Relaxed structures from a DFT study of these cases:
- the reaction RhCl2* + PMe3(g) → RhCl2(PMe3)* at the added Rh atom (originally bonded to 3 Rh) on Rh(111) with an adatom
- the reaction RhCl2(PMe3)* → RhCl2(PMe3)(g) at the added Rh atom (originally bonded to 3 Rh) on Rh(111) with an adatom
- the reaction Rh* + 2 HCl(g) + PMe3(g) → RhCl2(PMe3)(g) + H2(g) at the added Rh atom (originally bonded to 3 Rh) on Rh(111) with an adatom
- the etch reaction Rh(s) + 2 HCl(g) + PMe3(g) → RhCl2(PMe3)(g) + H2(g) of bulk Rh (Fm-3m)
- the added Rh atom (originally bonded to 3 Rh) carrying 2 Cl on Rh(111) with an adatom
- the added Rh atom (originally bonded to 3 Rh) carrying 2 Cl and 1 PMe3 on Rh(111) with an adatom

They can include metastable forms and reference structures, such as a clean host or a free molecule. Learned potentials proposed many of the starting structures, and made any amorphous part.

A slab (C3Cl2H9PRh76, net moment 0.3 μB), relaxed in r2SCAN+rVV10 with the first 25 atoms held:
91
Lattice="13.3927 0 0 6.6964 11.5985 0 0 0 25" pbc="T T F"
Rh 1.339 0.773 6
Rh 4.018 0.773 6
Rh 6.696 0.773 6
Rh 9.375 0.773 6
Rh 12.053 0.773 6
Rh 2.678 3.093 6
Rh 5.357 3.093 6
Rh 8.036 3.093 6
Rh 10.714 3.093 6
Rh 13.393 3.093 6
Rh 4.018 5.413 6
Rh 6.696 5.413 6
Rh 9.375 5.413 6
Rh 12.053 5.413 6
Rh 14.732 5.413 6
Rh 5.357 7.732 6
Rh 8.036 7.732 6
Rh 10.714 7.732 6
Rh 13.393 7.732 6
Rh 16.071 7.732 6
Rh 6.696 10.052 6
Rh 9.375 10.052 6
Rh 12.053 10.052 6
Rh 14.732 10.052 6
Rh 17.411 10.052 6
Rh 2.679 1.543 8.12
Rh 5.362 1.546 8.126
Rh 8.041 1.548 8.134
Rh 10.712 1.547 8.129
Rh 13.389 1.545 8.127
Rh 4.027 3.868 8.125
Rh 6.712 3.877 8.143
Rh 12.04 3.872 8.141
Rh 14.73 3.866 8.123
Rh 5.376 6.195 8.144
Rh 13.384 6.187 8.127
Rh 16.074 6.189 8.13
Rh 6.703 8.492 8.147
Rh 9.374 8.5 8.119
Rh 12.046 8.502 8.13
Rh 14.733 8.507 8.134
Rh 17.413 8.508 8.131
Rh 8.035 10.817 8.129
Rh 10.712 10.816 8.13
Rh 13.394 10.826 8.131
Rh 16.073 10.827 8.139
Rh 18.75 10.825 8.132
Rh 9.375 3.878 8.154
Rh 8.036 6.192 8.157
Rh 10.704 6.176 8.157
Rh 0.008 0.003 10.262
Rh 2.683 0.003 10.257
Rh 10.716 0 10.266
Rh 1.35 2.318 10.255
Rh 4.012 2.31 10.254
Rh 6.683 2.311 10.26
Rh 9.37 2.299 10.264
Rh 12.076 2.301 10.258
Rh 2.678 4.637 10.254
Rh 5.338 4.627 10.258
Rh 8.024 4.618 10.299
Rh 10.745 4.639 10.317
Rh 13.418 4.637 10.254
Rh 6.68 6.982 10.33
Rh 9.391 6.978 10.307
Rh 12.068 6.979 10.267
Rh 14.73 6.959 10.259
Rh 17.389 6.954 10.257
Rh 8.045 9.296 10.262
Rh 10.715 9.277 10.266
Rh 13.396 9.284 10.261
Rh 16.069 9.275 10.267
Rh 18.741 9.294 10.26
Rh 12.052 11.597 10.26
Rh 14.726 11.594 10.267
Rh 8.589 5.502 12.629
Cl 10.668 4.482 12.673
Cl 6.727 6.878 12.688
H 5.704 3.354 12.816
H 8.244 1.949 12.928
C 5.902 3.76 13.815
C 8.372 2.352 13.938
H 5.364 4.703 13.913
P 7.686 4.031 14.003
H 9.436 2.369 14.167
H 7.846 1.708 14.648
H 5.55 3.047 14.564
C 7.868 4.512 15.751
H 7.39 5.479 15.91
H 8.926 4.602 15.997
H 7.407 3.769 16.406

A slab (C3Cl2H9PRh76, net moment 0.3 μB), relaxed in r2SCAN+rVV10 with the first 25 atoms held:
91
Lattice="13.3927 0 0 6.6964 11.5985 0 0 0 25" pbc="T T F"
Rh 1.339 0.773 6
Rh 4.018 0.773 6
Rh 6.696 0.773 6
Rh 9.375 0.773 6
Rh 12.053 0.773 6
Rh 2.678 3.093 6
Rh 5.357 3.093 6
Rh 8.036 3.093 6
Rh 10.714 3.093 6
Rh 13.393 3.093 6
Rh 4.018 5.413 6
Rh 6.696 5.413 6
Rh 9.375 5.413 6
Rh 12.053 5.413 6
Rh 14.732 5.413 6
Rh 5.357 7.732 6
Rh 8.036 7.732 6
Rh 10.714 7.732 6
Rh 13.393 7.732 6
Rh 16.071 7.732 6
Rh 6.696 10.052 6
Rh 9.375 10.052 6
Rh 12.053 10.052 6
Rh 14.732 10.052 6
Rh 17.411 10.052 6
Rh 2.679 1.542 8.12
Rh 5.362 1.546 8.126
Rh 8.041 1.547 8.134
Rh 10.712 1.547 8.129
Rh 13.389 1.545 8.127
Rh 4.027 3.868 8.125
Rh 6.711 3.877 8.143
Rh 12.039 3.872 8.141
Rh 14.729 3.866 8.123
Rh 5.375 6.196 8.143
Rh 13.384 6.187 8.127
Rh 16.074 6.189 8.13
Rh 6.703 8.492 8.148
Rh 9.374 8.5 8.119
Rh 12.046 8.501 8.129
Rh 14.732 8.507 8.134
Rh 17.413 8.508 8.131
Rh 8.035 10.817 8.129
Rh 10.713 10.816 8.13
Rh 13.394 10.826 8.131
Rh 16.074 10.827 8.139
Rh 18.75 10.825 8.132
Rh 9.375 3.878 8.155
Rh 8.036 6.192 8.157
Rh 10.703 6.176 8.156
Rh 0.007 0.003 10.262
Rh 2.683 0.004 10.257
Rh 5.355 -0.001 10.261
Rh 10.716 0 10.267
Rh 1.351 2.317 10.255
Rh 4.012 2.31 10.254
Rh 6.681 2.311 10.26
Rh 9.37 2.299 10.264
Rh 12.077 2.301 10.258
Rh 2.679 4.637 10.253
Rh 5.339 4.626 10.258
Rh 8.025 4.617 10.299
Rh 10.746 4.64 10.318
Rh 13.418 4.637 10.254
Rh 6.681 6.983 10.328
Rh 9.391 6.979 10.307
Rh 12.068 6.979 10.266
Rh 14.73 6.959 10.259
Rh 17.388 6.954 10.257
Rh 8.045 9.296 10.262
Rh 10.715 9.277 10.266
Rh 13.395 9.284 10.26
Rh 16.07 9.276 10.267
Rh 18.741 9.294 10.26
Rh 14.726 11.593 10.266
Rh 8.591 5.497 12.628
Cl 10.681 4.498 12.678
Cl 6.717 6.854 12.683
H 8.113 1.944 12.839
H 5.643 3.479 12.899
C 8.341 2.317 13.844
C 5.915 3.802 13.91
H 9.422 2.299 13.977
P 7.714 4.012 14.004
H 5.411 4.746 14.113
H 7.862 1.669 14.582
H 5.591 3.042 14.625
C 8.019 4.427 15.752
H 9.093 4.472 15.929
H 7.587 5.403 15.973
H 7.575 3.677 16.411

A slab (C3Cl2H9PRh76, net moment 0.2 μB), relaxed in r2SCAN+rVV10 with the first 25 atoms held:
91
Lattice="13.3927 0 0 6.6964 11.5985 0 0 0 25" pbc="T T F"
Rh 1.339 0.773 6
Rh 4.018 0.773 6
Rh 6.696 0.773 6
Rh 9.375 0.773 6
Rh 12.053 0.773 6
Rh 2.678 3.093 6
Rh 5.357 3.093 6
Rh 8.036 3.093 6
Rh 10.714 3.093 6
Rh 13.393 3.093 6
Rh 4.018 5.413 6
Rh 6.696 5.413 6
Rh 9.375 5.413 6
Rh 12.053 5.413 6
Rh 14.732 5.413 6
Rh 5.357 7.732 6
Rh 8.036 7.732 6
Rh 10.714 7.732 6
Rh 13.393 7.732 6
Rh 16.071 7.732 6
Rh 6.696 10.052 6
Rh 9.375 10.052 6
Rh 12.053 10.052 6
Rh 14.732 10.052 6
Rh 17.411 10.052 6
Rh 2.679 1.543 8.118
Rh 5.359 1.545 8.126
Rh 8.039 1.55 8.129
Rh 13.391 1.545 8.127
Rh 10.71 1.55 8.129
Rh 4.021 3.866 8.129
Rh 6.708 3.869 8.125
Rh 12.041 3.868 8.125
Rh 14.727 3.866 8.129
Rh 5.364 6.187 8.132
Rh 8.035 6.186 8.129
Rh 10.714 6.185 8.13
Rh 13.385 6.187 8.131
Rh 16.071 6.185 8.13
Rh 9.375 8.495 8.135
Rh 14.732 8.503 8.132
Rh 17.41 8.502 8.132
Rh 8.033 10.815 8.122
Rh 10.717 10.815 8.123
Rh 13.391 10.818 8.128
Rh 16.071 10.822 8.136
Rh 18.75 10.818 8.128
Rh 9.375 3.88 8.21
Rh 6.696 8.484 8.163
Rh 12.053 8.483 8.163
Rh 2.678 0.002 10.255
Rh 1.345 2.305 10.253
Rh 4.012 2.305 10.253
Rh 6.687 2.294 10.256
Rh 9.375 2.282 10.282
Rh 12.063 2.295 10.257
Rh 2.678 4.631 10.257
Rh 5.317 4.61 10.251
Rh 8.034 4.607 10.309
Rh 10.714 4.606 10.312
Rh 13.431 4.61 10.251
Rh 6.679 6.983 10.299
Rh 9.373 7 10.258
Rh 12.069 6.983 10.299
Rh 14.748 6.959 10.259
Rh 17.394 6.959 10.259
Rh 8.039 9.303 10.265
Rh 10.71 9.302 10.266
Rh 13.402 9.291 10.264
Rh 16.071 9.277 10.267
Rh 18.739 9.291 10.263
Rh 6.696 11.596 10.259
Rh 12.053 11.596 10.259
Rh 14.73 11.59 10.261
Rh 17.412 11.59 10.262
Cl 7.056 5.697 12.407
Cl 11.691 5.703 12.407
Rh 9.373 5.884 12.537
H 7.923 9.15 12.856
H 10.814 9.158 12.883
C 7.943 8.69 13.852
C 10.79 8.686 13.873
P 9.364 7.566 13.964
H 7.011 8.143 13.99
H 11.721 8.135 14.005
H 8.028 9.478 14.604
H 10.703 9.463 14.635
C 9.348 7.026 15.705
H 8.45 6.438 15.894
H 10.22 6.402 15.902
H 9.362 7.888 16.376

A slab (C3Cl2H9PRh76, net moment 0.2 μB), relaxed in r2SCAN+rVV10 with the first 25 atoms held:
91
Lattice="13.3927 0 0 6.6964 11.5985 0 0 0 25" pbc="T T F"
Rh 1.339 0.773 6
Rh 4.018 0.773 6
Rh 6.696 0.773 6
Rh 9.375 0.773 6
Rh 12.053 0.773 6
Rh 2.678 3.093 6
Rh 5.357 3.093 6
Rh 8.036 3.093 6
Rh 10.714 3.093 6
Rh 13.393 3.093 6
Rh 4.018 5.413 6
Rh 6.696 5.413 6
Rh 9.375 5.413 6
Rh 12.053 5.413 6
Rh 14.732 5.413 6
Rh 5.357 7.732 6
Rh 8.036 7.732 6
Rh 10.714 7.732 6
Rh 13.393 7.732 6
Rh 16.071 7.732 6
Rh 6.696 10.052 6
Rh 9.375 10.052 6
Rh 12.053 10.052 6
Rh 14.732 10.052 6
Rh 17.411 10.052 6
Rh 2.683 1.549 8.119
Rh 5.366 1.55 8.123
Rh 10.71 1.551 8.132
Rh 13.391 1.55 8.129
Rh 4.026 3.873 8.123
Rh 6.706 3.871 8.136
Rh 9.376 3.866 8.129
Rh 12.046 3.875 8.126
Rh 14.734 3.869 8.128
Rh 8.036 6.186 8.129
Rh 13.388 6.187 8.13
Rh 16.078 6.188 8.128
Rh 6.698 8.5 8.132
Rh 9.379 8.494 8.126
Rh 12.052 8.5 8.13
Rh 14.735 8.507 8.136
Rh 17.414 8.508 8.132
Rh 8.038 10.822 8.129
Rh 10.718 10.825 8.127
Rh 13.398 10.83 8.127
Rh 16.075 10.827 8.132
Rh 18.75 10.826 8.131
Rh 8.054 1.557 8.163
Rh 5.375 6.197 8.163
Rh 10.701 6.178 8.212
Rh 0.007 0.004 10.256
Rh 2.688 0.012 10.253
Rh 5.359 0.002 10.259
Rh 1.355 2.322 10.254
Rh 4.016 2.319 10.257
Rh 6.674 2.312 10.266
Rh 9.362 2.293 10.298
Rh 12.099 2.3 10.252
Rh 2.682 4.64 10.261
Rh 5.339 4.624 10.265
Rh 8.001 4.619 10.259
Rh 13.42 4.644 10.257
Rh 10.744 4.654 10.311
Rh 6.667 6.962 10.298
Rh 9.402 6.978 10.311
Rh 12.086 6.978 10.283
Rh 14.741 6.962 10.261
Rh 17.395 6.961 10.264
Rh 8.041 9.328 10.251
Rh 10.732 9.3 10.257
Rh 13.399 9.284 10.261
Rh 16.073 9.28 10.267
Rh 18.742 9.293 10.26
Rh 14.726 11.584 10.264
Rh 17.419 11.584 10.26
Cl 10.296 3.27 12.401
Cl 7.977 7.281 12.403
Rh 8.969 5.179 12.538
H 6.902 2.274 12.884
H 5.415 4.752 12.86
C 5.825 4.991 13.848
C 7.274 2.541 13.88
H 8.219 2.021 14.036
P 7.514 4.338 13.966
H 5.825 6.075 13.961
H 6.545 2.223 14.629
H 5.192 4.536 14.614
C 7.969 4.63 15.708
H 8.941 4.181 15.911
H 8.036 5.703 15.891
H 7.223 4.196 16.378

A molecule (C3Cl2H9PRh, net moment 1 μB), relaxed in r2SCAN+rVV10:
16
C3Cl2H9PRh
Rh -1.486 0.303 1.795
Cl -0.557 -1.116 3.251
Cl -2.694 1.799 0.627
P -0.118 0.011 0.17
C 0.72 1.539 -0.329
C 1.225 -1.169 0.455
C -0.93 -0.582 -1.338
H 1.302 1.925 0.507
H 1.383 1.342 -1.174
H -0.03 2.279 -0.606
H 0.809 -2.148 0.687
H 1.822 -0.846 1.306
H 1.849 -1.23 -0.439
H -0.196 -0.693 -2.139
H -1.402 -1.544 -1.143
H -1.698 0.132 -1.63
